Relaxed point defects in GeSi9 (R-3m)

Each is one defect in a periodic cell, named by the atoms that it adds and removes. Nearby atoms may have rearranged, and its site needn't be the most stable one. Unless it was free, the lattice is the bulk crystal's, which may come from another functional.

One Ge vacancy (Ge31Si288, charge -2), relaxed in r2SCAN:
319
Lattice="-15.4595 0 0 -7.7298 -13.3884 0 -7.7298 4.4628 31.5484" pbc="T T T"
Ge -19.327 -11.157 0.439
Ge -7.745 -11.174 0.438
Ge -15.455 -11.149 0.442
Ge -11.604 -11.147 0.431
Ge -17.387 -7.807 0.441
Ge -13.49 -7.786 0.444
Ge -5.791 -7.763 0.426
Ge -9.557 -7.631 0.425
Ge -15.458 -4.473 0.433
Ge -11.357 -4.463 0.428
Ge -4.09 -4.505 0.433
Ge -5.946 -1.264 0.427
Ge -13.538 -1.13 0.438
Ge -9.604 -1.134 0.421
Ge -1.985 -1.147 0.441
Si -7.711 -4.454 2.608
Si -19.33 -11.16 2.842
Si -15.458 -11.163 2.845
Si -11.588 -11.155 2.834
Si -7.732 -11.157 2.84
Si -17.398 -7.804 2.844
Si -13.508 -7.798 2.846
Si -9.614 -7.775 2.831
Si -5.825 -7.801 2.834
Si -15.456 -4.457 2.836
Si -3.918 -4.453 2.84
Si -11.535 -4.441 2.832
Si -5.815 -1.161 2.835
Si -13.525 -1.117 2.839
Si -9.664 -1.141 2.83
Si -1.947 -1.121 2.841
Si -21.259 -10.032 3.607
Si -17.394 -10.041 3.608
Si -13.524 -10.038 3.605
Si -9.659 -10.018 3.595
Si -19.343 -6.692 3.6
Si -15.457 -6.693 3.605
Si -11.566 -6.68 3.594
Si -7.716 -6.603 3.605
Si -17.413 -3.361 3.591
Si -13.503 -3.356 3.592
Si -9.574 -3.379 3.602
Si -5.872 -3.386 3.628
Si -15.465 -0.005 3.604
Si -11.585 -0.007 3.606
Si -7.736 -0.016 3.603
Si -3.889 -0.008 3.593
Si -21.263 -10.043 5.967
Si -17.395 -10.041 5.968
Si -13.524 -10.041 5.966
Si -9.658 -10.036 5.959
Si -19.332 -6.691 5.962
Si -15.458 -6.691 5.966
Si -11.584 -6.688 5.956
Si -7.724 -6.697 5.957
Si -17.4 -3.348 5.957
Si -13.521 -3.346 5.957
Si -9.661 -3.339 5.954
Si -5.796 -3.343 5.973
Si -15.464 -0.001 5.964
Si -11.599 -0.004 5.967
Si -7.733 -0.004 5.963
Si -3.87 -0.004 5.958
Si -21.26 -12.274 6.745
Si -17.394 -12.276 6.743
Si -13.532 -12.275 6.741
Si -9.668 -12.271 6.736
Si -19.33 -8.923 6.743
Si -15.46 -8.925 6.743
Si -11.592 -8.92 6.739
Si -17.398 -5.58 6.741
Si -13.521 -5.579 6.739
Si -9.651 -5.571 6.738
Si -5.804 -5.575 6.75
Si -15.461 -2.237 6.735
Si -11.592 -2.235 6.75
Si -7.731 -8.922 6.752
Si -7.732 -2.236 6.751
Si -3.868 -2.232 6.753
Si -23.19 -8.93 9.107
Si -19.328 -8.924 9.102
Si -15.461 -8.924 9.102
Si -11.593 -8.923 9.099
Si -21.256 -5.579 9.103
Si -17.393 -5.577 9.1
Si -13.525 -5.577 9.098
Si -9.662 -5.577 9.095
Si -19.319 -2.226 9.108
Si -15.46 -2.232 9.097
Si -11.601 -2.227 9.105
Si -7.731 -2.228 9.104
Si -17.393 1.116 9.097
Si -13.531 1.115 9.104
Si -9.664 1.115 9.102
Si -5.797 1.116 9.1
Si -23.193 -11.16 9.888
Si -19.327 -11.157 9.882
Si -15.461 -11.158 9.882
Si -11.595 -11.156 9.88
Si -21.26 -7.809 9.886
Si -17.395 -7.809 9.882
Si -13.528 -7.809 9.882
Si -9.662 -7.808 9.882
Si -19.326 -4.461 9.884
Si -15.46 -4.464 9.88
Si -11.594 -4.461 9.882
Si -7.731 -4.463 9.882
Si -17.389 -1.113 9.887
Si -13.532 -1.116 9.887
Si -9.665 -1.116 9.886
Si -5.798 -1.116 9.884
Si -23.191 -11.158 12.245
Si -19.326 -11.157 12.24
Si -15.46 -11.156 12.24
Si -11.594 -11.156 12.239
Si -21.258 -7.81 12.242
Si -17.392 -7.809 12.24
Si -13.527 -7.809 12.24
Si -9.662 -7.809 12.24
Si -19.323 -4.461 12.242
Si -15.459 -4.461 12.239
Si -11.595 -4.461 12.239
Si -7.73 -4.462 12.239
Si -17.389 -1.114 12.244
Si -13.531 -1.116 12.244
Si -9.664 -1.114 12.242
Si -5.796 -1.114 12.241
Si -25.124 -10.04 13.024
Si -21.259 -10.042 13.024
Si -17.394 -10.042 13.023
Si -13.527 -10.041 13.023
Si -23.191 -6.693 13.023
Si -19.325 -6.694 13.023
Si -15.46 -6.693 13.023
Si -11.595 -6.693 13.023
Si -21.258 -3.347 13.023
Si -17.392 -3.347 13.024
Si -13.528 -3.348 13.024
Si -9.663 -3.347 13.023
Si -19.324 0 13.024
Si -15.46 0 13.03
Si -11.598 0 13.024
Si -7.73 0 13.023
Si -25.121 -10.04 15.382
Si -21.256 -10.041 15.382
Si -17.392 -10.04 15.381
Si -13.526 -10.04 15.382
Si -23.189 -6.694 15.38
Si -19.324 -6.693 15.381
Si -15.459 -6.694 15.382
Si -11.594 -6.693 15.381
Si -21.257 -3.346 15.38
Si -17.391 -3.346 15.382
Si -13.526 -3.346 15.382
Si -9.661 -3.346 15.381
Si -19.324 0.001 15.382
Si -15.459 0.001 15.386
Si -11.595 0.001 15.381
Si -7.729 0.002 15.381
Si -23.189 -8.925 16.164
Si -19.325 -8.925 16.165
Si -15.46 -8.926 16.166
Si -11.595 -8.925 16.165
Si -21.258 -5.578 16.163
Si -17.392 -5.578 16.165
Si -13.527 -5.579 16.164
Si -9.661 -5.578 16.164
Si -19.325 -2.232 16.164
Si -15.459 -2.232 16.165
Si -11.594 -2.232 16.164
Si -7.73 -2.231 16.163
Si -17.392 1.117 16.165
Si -13.526 1.116 16.165
Si -9.663 1.116 16.164
Si -5.797 1.116 16.165
Si -23.188 -8.924 18.521
Si -19.324 -8.926 18.523
Si -15.458 -8.925 18.524
Si -11.593 -8.925 18.523
Si -21.256 -5.578 18.52
Si -17.391 -5.578 18.523
Si -13.525 -5.578 18.523
Si -9.658 -5.576 18.521
Si -19.324 -2.231 18.522
Si -15.458 -2.231 18.523
Si -11.593 -2.231 18.522
Si -7.729 -2.231 18.521
Si -17.391 1.117 18.522
Si -13.525 1.117 18.522
Si -9.662 1.116 18.523
Si -5.796 1.116 18.523
Si -25.12 -7.807 19.303
Si -21.257 -7.809 19.305
Si -17.392 -7.81 19.306
Si -13.526 -7.809 19.306
Si -23.186 -4.461 19.306
Si -19.326 -4.463 19.304
Si -15.458 -4.463 19.305
Si -11.591 -4.463 19.302
Si -21.258 -1.117 19.305
Si -17.392 -1.116 19.303
Si -13.526 -1.116 19.303
Si -9.661 -1.116 19.305
Si -19.324 2.231 19.305
Si -15.459 2.232 19.303
Si -11.594 2.231 19.307
Si -7.73 2.231 19.306
Si -25.117 -7.805 21.66
Si -21.255 -7.809 21.662
Si -17.39 -7.809 21.665
Si -13.523 -7.809 21.664
Si -23.185 -4.459 21.666
Si -19.325 -4.463 21.661
Si -15.457 -4.462 21.662
Si -11.587 -4.463 21.659
Si -21.257 -1.116 21.662
Si -17.39 -1.115 21.66
Si -13.525 -1.115 21.66
Si -9.66 -1.115 21.663
Si -19.322 2.233 21.663
Si -15.458 2.232 21.66
Si -11.595 2.231 21.665
Si -7.728 2.231 21.664
Si -25.119 -10.035 22.437
Si -21.258 -10.04 22.445
Si -17.392 -10.042 22.446
Si -13.526 -10.041 22.445
Si -23.185 -6.69 22.445
Si -19.324 -6.694 22.447
Si -15.458 -6.694 22.445
Si -11.59 -6.693 22.444
Si -17.395 -3.349 22.439
Si -13.52 -3.349 22.436
Si -9.658 -3.346 22.448
Si -19.326 -0.002 22.44
Si -15.458 0 22.442
Si -11.593 -0.002 22.445
Si -7.729 -0.001 22.448
Si -21.254 -3.345 22.454
Si -27.05 -6.693 24.802
Si -23.183 -6.692 24.805
Si -19.323 -6.695 24.806
Si -15.457 -6.693 24.803
Si -25.118 -3.342 24.808
Si -21.247 -3.341 24.818
Si -17.391 -3.347 24.794
Si -13.518 -3.348 24.79
Si -23.189 0.002 24.807
Si -19.322 0 24.796
Si -15.46 0 24.796
Si -11.599 -0.002 24.803
Si -21.253 3.348 24.803
Si -13.531 3.344 24.802
Si -9.663 3.346 24.805
Si -17.386 3.354 24.792
Si -27.05 -8.925 25.581
Si -23.188 -8.923 25.589
Si -19.33 -8.928 25.584
Si -15.459 -8.927 25.581
Si -25.116 -5.576 25.583
Si -21.252 -5.576 25.593
Si -17.391 -5.577 25.583
Si -13.523 -5.577 25.58
Si -23.185 -2.228 25.595
Si -19.31 -2.224 25.601
Si -15.454 -2.241 25.557
Si -11.595 -2.232 25.592
Si -21.254 1.115 25.583
Si -17.396 1.124 25.562
Si -13.53 1.113 25.587
Si -9.667 1.113 25.585
Si -27.049 -8.93 27.942
Si -19.333 -8.937 27.945
Si -15.462 -8.927 27.941
Si -25.118 -5.577 27.943
Si -17.383 -5.576 27.944
Si -13.529 -5.575 27.941
Si -15.445 -2.227 27.9
Si -21.247 1.122 27.944
Si -17.372 1.127 27.907
Si -13.564 1.1 27.943
Si -9.677 1.116 27.947
Si -23.192 -8.944 27.95
Si -21.244 -5.579 27.958
Si -23.182 -2.221 27.96
Si -19.282 -2.209 27.969
Si -11.615 -2.223 27.955
Si -28.985 -7.811 28.708
Si -25.117 -7.809 28.715
Si -21.266 -7.819 28.724
Si -17.401 -7.815 28.71
Si -27.052 -4.46 28.712
Si -23.182 -4.459 28.715
Si -15.457 -4.451 28.72
Si -19.309 -4.447 28.722
Si -25.135 -1.118 28.723
Si -21.233 -1.111 28.721
Si -17.33 -1.083 28.723
Si -23.196 2.225 28.708
Si -19.308 2.225 28.718
Si -11.627 2.214 28.713
Si -13.553 -1.122 28.755
Si -15.475 2.226 28.764
Ge -21.291 -7.885 31.13
Ge -28.992 -7.819 31.111
Ge -25.117 -7.815 31.117
Ge -17.412 -7.833 31.112
Ge -27.058 -4.456 31.113
Ge -15.448 -4.473 31.13
Ge -23.163 -4.445 31.115
Ge -19.252 -4.393 31.125
Ge -25.217 -1.106 31.128
Ge -21.149 -1.085 31.123
Ge -16.84 -0.833 31.12
Ge -23.216 2.224 31.11
Ge -19.311 2.238 31.126
Ge -11.669 2.194 31.116
Ge -14.008 -1.051 31.173
Ge -15.615 1.782 31.184

One Ge vacancy (Ge31Si288, charge -1, atomic moments summing to 0.5 μB), relaxed in r2SCAN:
319
Lattice="-15.4595 0 0 -7.7298 -13.3884 0 -7.7298 4.4628 31.5484" pbc="T T T"
Ge -19.325 -11.154 0.441
Ge -7.732 -11.201 0.44
Ge -15.459 -11.142 0.445
Ge -11.591 -11.149 0.439
Ge -17.399 -7.799 0.439
Ge -13.5 -7.791 0.443
Ge -5.81 -7.761 0.407
Ge -9.583 -7.727 0.423
Ge -15.459 -4.47 0.432
Ge -11.343 -4.476 0.422
Ge -4.112 -4.487 0.419
Ge -5.9 -1.188 0.44
Ge -13.517 -1.14 0.441
Ge -9.592 -1.134 0.442
Ge -1.966 -1.149 0.44
Si -7.742 -4.362 2.704
Si -7.73 -11.153 2.841
Si -19.335 -11.139 2.842
Si -15.461 -11.145 2.846
Si -11.586 -11.139 2.841
Si -17.399 -7.796 2.841
Si -13.518 -7.795 2.845
Si -9.636 -7.777 2.825
Si -5.819 -7.78 2.814
Si -15.463 -4.453 2.835
Si -3.918 -4.451 2.826
Si -11.552 -4.446 2.827
Si -13.526 -1.11 2.842
Si -9.676 -1.097 2.842
Si -5.799 -1.105 2.84
Si -1.944 -1.113 2.841
Si -21.266 -10.012 3.603
Si -17.398 -10.029 3.613
Si -13.526 -10.03 3.614
Si -9.655 -10.014 3.604
Si -19.342 -6.683 3.602
Si -15.461 -6.686 3.61
Si -11.579 -6.678 3.603
Si -7.729 -6.595 3.551
Si -17.417 -3.352 3.591
Si -13.512 -3.349 3.592
Si -9.635 -3.326 3.623
Si -5.839 -3.332 3.619
Si -15.465 0.001 3.611
Si -11.601 0.018 3.618
Si -7.735 0.009 3.615
Si -3.872 0.016 3.612
Si -7.73 -6.665 5.926
Si -21.265 -10.029 5.964
Si -17.398 -10.034 5.972
Si -13.526 -10.033 5.973
Si -9.658 -10.029 5.965
Si -19.334 -6.685 5.964
Si -15.462 -6.687 5.97
Si -11.59 -6.684 5.964
Si -17.404 -3.345 5.957
Si -13.523 -3.344 5.959
Si -9.664 -3.329 5.975
Si -5.806 -3.332 5.973
Si -15.464 0.004 5.97
Si -11.603 0.01 5.976
Si -7.734 0.01 5.974
Si -3.866 0.009 5.972
Si -21.265 -12.261 6.75
Si -9.664 -12.262 6.747
Si -19.332 -8.917 6.746
Si -15.463 -8.921 6.747
Si -11.593 -8.916 6.746
Si -7.732 -8.898 6.732
Si -17.4 -5.575 6.744
Si -13.527 -5.574 6.745
Si -9.659 -5.565 6.741
Si -5.806 -5.566 6.744
Si -15.464 -2.234 6.735
Si -3.871 -2.225 6.749
Si -17.398 -12.265 6.753
Si -13.531 -12.266 6.751
Si -11.599 -2.223 6.754
Si -7.735 -2.22 6.76
Si -23.192 -8.914 9.094
Si -19.329 -8.921 9.104
Si -15.462 -8.921 9.105
Si -11.595 -8.92 9.104
Si -21.26 -5.574 9.102
Si -17.396 -5.575 9.103
Si -13.528 -5.575 9.104
Si -9.663 -5.573 9.1
Si -19.323 -2.225 9.106
Si -15.462 -2.229 9.098
Si -11.602 -2.224 9.11
Si -7.733 -2.223 9.114
Si -17.391 1.121 9.106
Si -13.534 1.122 9.107
Si -9.665 1.121 9.11
Si -5.799 1.121 9.108
Si -19.329 -11.153 9.885
Si -15.462 -11.152 9.888
Si -11.596 -11.153 9.885
Si -23.193 -11.146 9.885
Si -21.261 -7.805 9.885
Si -17.396 -7.807 9.883
Si -13.529 -7.807 9.885
Si -9.664 -7.804 9.883
Si -19.328 -4.458 9.884
Si -15.462 -4.461 9.881
Si -11.597 -4.459 9.885
Si -7.732 -4.459 9.886
Si -17.392 -1.112 9.887
Si -13.534 -1.111 9.887
Si -9.668 -1.111 9.891
Si -5.798 -1.111 9.889
Si -23.192 -11.152 12.243
Si -19.327 -11.153 12.243
Si -15.46 -11.154 12.246
Si -11.596 -11.154 12.243
Si -21.258 -7.807 12.243
Si -17.393 -7.808 12.241
Si -13.528 -7.807 12.243
Si -9.663 -7.808 12.241
Si -19.325 -4.461 12.242
Si -15.461 -4.46 12.24
Si -11.596 -4.461 12.243
Si -7.731 -4.46 12.244
Si -17.39 -1.112 12.245
Si -13.532 -1.112 12.244
Si -9.664 -1.113 12.248
Si -5.797 -1.112 12.245
Si -25.125 -10.039 13.024
Si -21.259 -10.038 13.024
Si -17.394 -10.039 13.025
Si -13.528 -10.039 13.026
Si -23.192 -6.693 13.023
Si -19.325 -6.693 13.023
Si -15.462 -6.692 13.023
Si -11.596 -6.693 13.025
Si -21.258 -3.345 13.024
Si -17.393 -3.346 13.024
Si -13.53 -3.345 13.024
Si -9.665 -3.346 13.025
Si -19.325 0.002 13.024
Si -15.461 0.004 13.028
Si -11.599 0.002 13.024
Si -7.731 0.002 13.026
Si -25.122 -10.04 15.382
Si -21.256 -10.04 15.382
Si -17.392 -10.041 15.383
Si -13.527 -10.04 15.384
Si -23.189 -6.694 15.38
Si -19.324 -6.694 15.381
Si -15.46 -6.694 15.381
Si -11.595 -6.694 15.383
Si -21.257 -3.346 15.382
Si -17.392 -3.346 15.382
Si -13.526 -3.346 15.382
Si -9.661 -3.346 15.383
Si -19.324 0.001 15.382
Si -15.46 0.003 15.385
Si -11.595 0.002 15.382
Si -7.729 0.001 15.384
Si -23.19 -8.925 16.163
Si -19.324 -8.925 16.164
Si -15.46 -8.926 16.165
Si -11.595 -8.926 16.165
Si -21.257 -5.579 16.161
Si -17.393 -5.579 16.163
Si -13.528 -5.579 16.163
Si -9.662 -5.579 16.162
Si -19.325 -2.232 16.163
Si -15.46 -2.231 16.163
Si -11.594 -2.231 16.163
Si -7.73 -2.231 16.165
Si -17.394 1.117 16.165
Si -13.527 1.117 16.164
Si -9.663 1.115 16.165
Si -5.797 1.116 16.166
Si -23.188 -8.925 18.521
Si -19.323 -8.926 18.522
Si -15.459 -8.926 18.523
Si -11.593 -8.926 18.523
Si -21.257 -5.581 18.518
Si -17.391 -5.579 18.52
Si -13.524 -5.58 18.52
Si -9.658 -5.58 18.519
Si -19.324 -2.232 18.521
Si -15.458 -2.233 18.521
Si -11.592 -2.232 18.521
Si -7.728 -2.234 18.524
Si -17.391 1.116 18.522
Si -13.524 1.117 18.521
Si -9.661 1.115 18.523
Si -5.795 1.115 18.524
Si -25.121 -7.811 19.304
Si -21.256 -7.811 19.303
Si -17.392 -7.811 19.303
Si -13.526 -7.811 19.303
Si -23.187 -4.466 19.305
Si -19.327 -4.466 19.299
Si -15.458 -4.466 19.3
Si -11.59 -4.465 19.299
Si -21.257 -1.117 19.306
Si -17.392 -1.117 19.3
Si -13.526 -1.116 19.299
Si -9.661 -1.117 19.305
Si -19.323 2.231 19.306
Si -15.458 2.231 19.3
Si -11.593 2.23 19.305
Si -7.729 2.23 19.304
Si -25.117 -7.812 21.662
Si -21.254 -7.813 21.662
Si -17.39 -7.812 21.66
Si -13.523 -7.812 21.661
Si -23.183 -4.469 21.665
Si -19.326 -4.467 21.656
Si -15.457 -4.467 21.657
Si -11.585 -4.467 21.655
Si -21.253 -1.119 21.664
Si -17.39 -1.118 21.657
Si -13.522 -1.119 21.656
Si -9.659 -1.118 21.663
Si -19.321 2.23 21.664
Si -15.456 2.23 21.657
Si -11.593 2.23 21.663
Si -7.727 2.229 21.662
Si -25.117 -10.043 22.442
Si -21.257 -10.044 22.444
Si -17.39 -10.044 22.442
Si -13.525 -10.044 22.442
Si -19.323 -6.698 22.442
Si -15.457 -6.698 22.439
Si -11.59 -6.698 22.441
Si -17.394 -3.353 22.428
Si -13.519 -3.354 22.427
Si -9.655 -3.351 22.442
Si -19.321 -0.003 22.443
Si -15.456 -0.003 22.434
Si -11.593 -0.003 22.444
Si -7.727 -0.004 22.445
Si -23.186 -6.701 22.451
Si -21.254 -3.35 22.45
Si -27.048 -6.7 24.8
Si -23.184 -6.713 24.814
Si -19.324 -6.7 24.801
Si -15.455 -6.7 24.796
Si -17.392 -3.356 24.782
Si -13.515 -3.357 24.78
Si -25.114 -3.35 24.8
Si -21.247 -3.348 24.813
Si -23.187 -0.002 24.804
Si -19.315 -0.002 24.802
Si -15.457 -0.005 24.79
Si -11.598 -0.004 24.803
Si -21.251 3.344 24.799
Si -17.383 3.341 24.8
Si -13.529 3.337 24.802
Si -9.661 3.343 24.8
Si -15.454 -2.249 25.538
Si -27.046 -8.932 25.579
Si -23.185 -8.947 25.611
Si -19.327 -8.933 25.578
Si -15.457 -8.932 25.576
Si -25.115 -5.584 25.579
Si -21.255 -5.584 25.585
Si -17.39 -5.585 25.572
Si -13.523 -5.585 25.572
Si -23.184 -2.233 25.589
Si -19.309 -2.232 25.59
Si -11.591 -2.239 25.577
Si -21.251 1.111 25.579
Si -17.384 1.113 25.582
Si -13.533 1.11 25.59
Si -9.664 1.11 25.579
Si -27.041 -8.939 27.939
Si -19.332 -8.94 27.938
Si -15.457 -8.933 27.935
Si -25.115 -5.592 27.939
Si -21.25 -5.591 27.947
Si -17.385 -5.587 27.932
Si -13.522 -5.588 27.932
Si -15.446 -2.25 27.879
Si -11.604 -2.238 27.936
Si -21.244 1.113 27.94
Si -17.366 1.107 27.939
Si -9.669 1.11 27.939
Si -23.186 -8.987 27.985
Si -23.182 -2.228 27.955
Si -19.288 -2.228 27.957
Si -13.555 1.096 27.951
Si -28.979 -7.822 28.702
Si -25.108 -7.825 28.718
Si -21.265 -7.828 28.721
Si -17.397 -7.823 28.702
Si -27.048 -4.47 28.704
Si -23.184 -4.466 28.708
Si -19.315 -4.465 28.71
Si -15.455 -4.47 28.705
Si -25.136 -1.122 28.716
Si -21.23 -1.119 28.715
Si -17.332 -1.119 28.718
Si -13.546 -1.14 28.711
Si -23.189 2.221 28.703
Si -19.306 2.217 28.718
Si -11.614 2.213 28.708
Si -15.464 2.173 28.84
Ge -28.977 -7.833 31.104
Ge -25.115 -7.819 31.119
Ge -21.277 -7.842 31.124
Ge -17.407 -7.838 31.104
Ge -27.065 -4.454 31.104
Ge -15.443 -4.51 31.114
Ge -23.177 -4.442 31.107
Ge -19.282 -4.421 31.109
Ge -25.229 -1.1 31.12
Ge -21.15 -1.093 31.118
Ge -13.992 -1.071 31.093
Ge -16.894 -0.999 31.114
Ge -23.199 2.226 31.104
Ge -19.284 2.228 31.124
Ge -11.659 2.212 31.111
Ge -15.525 1.836 31.316
